Relaxed surfaces of Ca2InTaO6 (R3)

Miller indices refer to the conventional cell with roughly a = 5.5 Å, c = 15.1 Å. A slab's termination, or an adsorbate's site, needn't be the most stable one. Unless it was free, the lattice is the bulk crystal's, which may come from another functional.

A (10-14) slab (16 Ca, 8 In, 48 O and 8 Ta atoms), relaxed in r2SCAN with the first 32 atoms held:
80
Lattice="5.6114 0 0 0 16.0068 0 0 0 26.4302" pbc="T T F"
Ca 0 3.999 11.616
Ca 0 8 11.618
Ca 0 12.003 11.616
Ca 0 16.003 11.618
Ta 2.806 1.793 11.899
In 2.806 5.818 11.867
Ta 2.806 9.796 11.899
In 2.806 13.821 11.867
O 3.327 3.671 12.038
O 3.327 11.675 12.038
O 2.252 7.85 12.072
O 2.252 15.853 12.072
O 4.359 1.249 13.088
O 4.359 9.252 13.088
O 1.127 5.295 13.215
O 1.127 13.298 13.215
O 1.806 2.025 13.651
O 3.963 6.025 13.745
O 1.806 10.029 13.651
O 3.963 14.028 13.745
Ca 2.806 3.93 14.47
Ca 2.806 7.934 14.468
Ca 2.806 11.934 14.47
Ca 2.806 15.937 14.468
In 0 1.749 14.719
In 0 9.752 14.719
Ta 0 5.727 14.752
Ta 0 13.73 14.752
O 5.057 3.781 14.924
O 0.521 7.605 14.891
O 5.057 11.784 14.924
O 0.521 15.609 14.891
O 1.099 5.778 7.638
O 1.784 10.002 7.922
O 1.834 2.122 8.047
Ca 2.249 7.722 7.958
O 3.885 6.262 8.141
O 3.854 14.25 8.176
Ca 2.642 4.276 8.468
Ca 2.676 0.181 8.734
Ta 5.474 5.879 9.043
O 5.116 11.94 9.023
In 0.104 2.016 9.087
In 0.11 9.861 9.069
Ca 2.777 11.605 9.087
O 0.484 15.687 9.091
O 4.898 3.919 9.166
Ta 5.361 13.904 9.165
O 0.415 7.797 9.331
O 1.557 13.302 10.136
O 3.962 1.303 10.312
O 1.513 5.21 10.27
O 3.918 9.641 10.293
O 4.661 6.069 10.949
O 1.18 10.212 10.915
O 4.636 14.065 10.877
O 1.116 2.021 10.967
O 3.786 1.5 15.837
O 1.594 5.222 15.879
O 1.549 13.208 15.857
O 3.931 9.188 15.989
O 4.51 14.035 16.525
O 1.176 1.841 16.555
O 4.755 5.872 16.723
O 1.089 9.934 16.795
Ca 0.213 3.654 17.335
Ca 0.027 7.963 17.378
Ca 0.031 12.009 17.426
Ta 2.999 1.758 17.505
In 2.831 5.704 17.46
Ta 2.972 9.642 17.53
O 3.281 11.524 17.642
In 2.723 13.72 17.58
Ca 0.209 15.765 17.629
O 2.207 7.634 17.737
O 2.518 3.704 18.017
O 2.578 15.991 17.969
O 4.652 1.897 18.358
O 0.962 13.717 18.534
O 4.241 9.127 18.735

A (10-14) slab (8 Ca, 4 In, 24 O and 4 Ta atoms), relaxed in r2SCAN with the first 16 atoms held:
40
Lattice="5.6114 0 0 0 8.0034 0 0 0 26.3034" pbc="T T F"
Ca 0 3.999 11.616
Ca 0 8 11.618
Ta 2.806 1.793 11.899
In 2.806 5.818 11.867
O 3.327 3.671 12.038
O 2.252 7.85 12.072
O 4.359 1.249 13.088
O 1.127 5.295 13.215
O 1.806 2.025 13.651
O 3.963 6.025 13.745
Ca 2.806 3.93 14.47
Ca 2.806 7.934 14.468
In 0 1.749 14.719
Ta 0 5.727 14.752
O 5.057 3.781 14.924
O 0.521 7.605 14.891
O 1.144 5.801 7.69
O 1.781 2.078 8.007
Ca 2.307 7.814 8.14
O 3.889 6.242 8.165
Ca 2.653 4.226 8.493
Ta 5.484 5.899 9.053
In 0.088 1.96 9.154
O 4.947 3.926 9.192
O 0.39 7.82 9.34
O 1.53 5.229 10.303
O 3.921 1.438 10.397
O 4.677 6.055 10.995
O 1.103 2.1 11.057
O 1.507 5.126 16.028
O 3.916 1.259 16.072
O 4.693 5.942 16.715
O 1.097 1.913 16.808
Ca 5.508 3.751 17.225
Ca 0.031 7.954 17.358
In 2.81 5.693 17.505
Ta 2.948 1.597 17.613
O 3.179 3.562 17.83
O 2.227 7.692 17.848
O 4.332 1.219 18.753

A (2-1-16) slab (12 Ca, 6 In, 36 O and 6 Ta atoms), relaxed in r2SCAN with the first 20 atoms held:
60
Lattice="8.0034 0 0 -3.9343 8.8874 0 0 0 25.0842" pbc="T T F"
O 2.091 6.221 11.112
O 5.295 0.19 11.521
O 3.671 3.799 11.501
Ta 1.793 4.337 11.537
In 5.818 4.347 11.506
O -1.909 8.294 11.716
O -0.153 4.806 11.878
O 1.249 2.483 12.165
Ca -0.004 7.084 12.171
Ca 3.999 7.085 12.169
O 6.025 2.648 12.913
O 7.605 0.226 13.302
In 1.749 0.774 13.307
Ta 5.727 0.764 13.338
O 5.295 5.504 13.322
O 2.025 4.721 13.518
O 3.781 1.233 13.679
Ca -0.07 3.512 13.97
Ca 3.93 3.511 13.972
O 1.249 7.798 13.966
O -1.897 4.304 7.432
O -0.143 2.19 7.856
O -2.246 7.147 7.933
O 2.016 6.221 8.026
Ta 6.001 2.573 8.147
O 3.874 3.027 8.111
In 1.885 2.565 8.177
Ca 4.163 5.453 8.174
Ca -0.178 5.704 8.199
O 5.408 0.761 8.51
O 2.041 0.896 9.392
In 1.926 7.745 9.418
Ta -2.147 7.812 9.639
O 1.268 3.767 9.763
O -0.231 7.393 9.785
O 6.121 2.899 9.985
O 3.906 8.263 10.03
O 5.301 5.987 10.317
Ca 3.992 1.595 10.367
Ca 0.009 1.582 10.481
O -1.941 7.985 14.835
In 1.739 6.133 14.993
O -0.423 5.46 15.134
O 1.316 2.044 15.177
Ta -2.281 6.106 15.188
O 5.97 1.052 15.403
O 3.772 6.636 15.384
O 4.842 4.268 15.835
Ca 4.005 8.856 15.808
Ca 0.059 8.667 15.886
In 5.611 2.593 16.721
O 1.433 6.89 16.912
O 3.602 1.844 17.01
Ta 1.678 2.317 17.021
O -2.141 6.268 17.129
O -0.451 3.064 17.16
Ca 3.571 5.668 17.425
Ca -0.08 5.286 17.494
O 1.039 0.771 17.716
O 1.972 4.088 17.716

A (01-15) slab (20 Ca, 10 In, 60 O and 10 Ta atoms), relaxed in r2SCAN with the first 40 atoms held:
100
Lattice="9.7746 0 0 -3.2214 10.7506 0 0 0 27.2113" pbc="T T F"
O 5.356 5.112 11.316
O 3.746 10.488 11.316
O 0.261 4.727 11.407
O -1.35 10.103 11.407
Ca 6.66 1.996 11.637
Ca 5.05 7.371 11.637
In 3.263 0.978 11.98
In 1.653 6.353 11.98
O 4.526 2.663 12.185
O 2.916 8.039 12.185
O 9.04 2.165 12.387
O 7.429 7.54 12.387
O 2.999 4.871 12.666
O 1.388 10.247 12.666
Ca 0.164 0.049 12.858
Ca -1.447 5.424 12.858
Ta 4.91 4.4 13.164
Ta 3.299 9.776 13.164
O 6.747 3.774 13.393
O 5.136 9.149 13.393
O 6.814 0.833 13.845
O 2.135 1.218 13.754
O 5.203 6.208 13.845
O 0.524 6.593 13.754
Ca 1.828 3.477 14.075
Ca 0.217 8.852 14.075
In 8.206 2.459 14.418
In 6.595 7.834 14.418
O -0.306 4.144 14.623
O -1.916 9.52 14.623
O 4.208 3.646 14.825
O 2.597 9.021 14.825
O -0.223 0.977 15.104
O -1.834 6.352 15.104
Ca 5.106 1.53 15.296
Ca 3.495 6.905 15.296
Ta 1.689 0.506 15.602
Ta 0.078 5.881 15.602
O 1.915 5.255 15.831
O 0.304 10.63 15.831
O 3.527 1.148 7.393
O 1.794 6.63 7.458
O 7.72 4.986 7.787
Ca 7.055 7.228 7.876
Ca 8.36 2.805 7.97
O 4.962 6.365 8.099
O 6.719 0.966 8.166
Ta 4.925 1.503 8.471
Ta 3.239 6.99 8.478
O -1.384 8.893 8.815
O 0.447 3.622 8.934
O 3.335 8.824 8.904
O 4.953 3.307 8.96
Ca 0.055 5.812 9.006
Ca 1.844 0.407 9.087
O 9.42 1.109 9.437
In 6.472 4.809 9.503
In 4.824 10.303 9.55
O 7.683 6.503 9.919
O 4.248 0.645 9.989
O 2.686 6.116 10.034
O 7.816 3.255 10.18
O 6.111 8.768 10.186
Ca 3.341 3.948 10.529
Ca 1.731 9.28 10.562
Ta 0.002 2.943 10.687
Ta -1.68 8.295 10.679
O 0.195 7.635 10.832
O 1.821 2.214 10.872
O 6.98 2.869 16.12
O 5.416 8.04 16.115
O 0.35 7.677 16.277
O 2.05 2.255 16.408
Ca 6.693 5.175 16.454
Ca 5.132 10.205 16.47
O 6.263 0.358 17.014
O 4.62 5.662 17.032
In 1.761 9.344 16.992
In 3.348 4.033 17.058
O -0.672 5.035 17.199
O -2.133 10.454 17.274
O 3.086 7.83 17.538
Ta 6.701 2.146 17.81
O 4.765 2.43 17.753
Ca 0.458 3.039 18.02
Ca -1.082 8.304 18.009
O 8.416 1.357 18.175
O 6.844 6.74 18.224
Ta 4.927 7.334 18.183
Ca 3.116 0.98 18.565
O 0.555 9.671 18.607
O 2.115 4.275 18.653
O 5.428 9.184 18.698
O 7.136 3.703 18.843
In 9.737 0.028 19.161
In -1.595 5.436 19.153
Ca 1.995 6.409 19.215
O 1.213 1.438 19.647
O -0.231 6.751 19.64
O 4.223 6.682 19.702

A (0001) slab (24 Ca, 12 In, 72 O and 12 Ta atoms), relaxed in r2SCAN with the first 44 atoms held:
120
Lattice="11.2228 0 0 -5.6114 9.7193 0 0 0 29.1137" pbc="T T F"
In 0 3.24 12.208
In 5.611 3.24 12.208
In -2.806 8.099 12.208
In 2.806 8.099 12.208
O -0.554 1.474 13.235
O 5.057 1.474 13.235
O 1.806 3.643 13.235
O 7.417 3.643 13.235
O -1.252 4.602 13.235
O 4.359 4.602 13.235
O -3.36 6.334 13.235
O 2.252 6.334 13.235
O -1 8.502 13.235
O 4.612 8.502 13.235
O -4.058 9.462 13.235
O 1.554 9.462 13.235
Ca 2.806 1.62 13.69
Ca 8.417 1.62 13.69
Ca 0 6.48 13.69
Ca 5.611 6.48 13.69
Ta 0 0 14.517
Ta 5.611 0 14.517
Ta -2.806 4.86 14.517
Ta 2.806 4.86 14.517
O 3.963 0.35 15.507
O 9.575 0.35 15.507
O 1.127 1.252 15.507
O 6.739 1.252 15.507
O 3.327 3.257 15.507
O 8.938 3.257 15.507
O 1.158 5.21 15.507
O 6.769 5.21 15.507
O -1.679 6.112 15.507
O 3.933 6.112 15.507
O 0.521 8.117 15.507
O 6.132 8.117 15.507
Ca 0 3.24 16.042
Ca 5.611 3.24 16.042
Ca -2.806 8.099 16.042
Ca 2.806 8.099 16.042
In 2.806 1.62 16.906
In 8.417 1.62 16.906
In 0 6.48 16.906
In 5.611 6.48 16.906
In 0.306 0.042 8.196
In 5.419 0.242 8.182
In 2.68 4.578 8.191
O 4.414 1.928 8.349
O 1.731 2.858 8.348
O 2.271 0.068 8.351
O 7.399 0.35 8.523
O 1.596 6.244 8.509
O 5.015 7.992 8.517
O 10.052 1.276 8.565
O 4.487 5.231 8.567
O -0.528 8.07 8.565
O 8.161 3.112 8.665
O -1.179 5.514 8.677
O 7.022 5.949 8.658
Ca -0.531 3.416 8.887
Ca 6.025 3.61 8.884
Ca -2.698 7.547 8.885
Ca 2.804 8.1 9.093
Ta 2.805 1.618 9.756
Ta 8.373 1.631 9.768
Ta 0.012 6.438 9.768
Ta 5.638 6.511 9.767
O 3.51 0.135 10.723
O 1.164 1.748 10.71
O 6.688 1.965 10.726
O 3.74 2.968 10.719
O 0.57 4.81 10.714
O -4.448 7.802 10.716
O 3.948 6.856 10.821
O 1.152 7.729 10.828
O 3.305 9.715 10.828
O 9.544 2.8 10.904
O 6.067 4.914 10.903
O -1.582 6.871 10.911
Ca -2.806 4.861 11.285
Ca 2.837 4.953 11.441
Ca 0.069 9.647 11.429
Ca 5.513 9.695 11.441
Ca 5.612 0.001 17.597
O 5.04 4.656 17.884
O -3.748 6.898 17.885
O 4.318 7.885 17.883
O 4.632 1.941 17.978
O -1.057 1.978 17.996
O 1.621 2.954 17.996
O -0.562 4.786 17.997
O -1.191 7.901 17.979
O 2.171 9.596 17.977
O 7.238 2.895 18.096
O 1.696 6.862 18.094
O -3.322 9.68 18.095
Ca 2.814 4.847 18.716
Ca -2.8 4.873 18.713
Ca 5.597 9.717 18.716
Ta 0 3.24 19.344
Ta 5.599 3.342 19.288
Ta -2.888 8.037 19.288
Ta 2.9 8.058 19.287
Ca 2.667 1.682 19.986
Ca 8.54 1.708 19.986
Ca 0.014 6.328 19.986
O 0.501 1.652 20.218
O 3.992 3.441 20.21
O -1.626 3.6 20.217
O 1.124 4.467 20.218
O 6.588 4.655 20.172
O 3.543 6.546 20.172
O -2.172 6.596 20.209
O -4.519 8.238 20.173
O 3.79 9.4 20.209
O 6.329 1.799 20.493
O 1.199 8.198 20.491
O -1.918 9.441 20.494
In 5.611 0 20.872
Ca 5.612 6.48 20.854
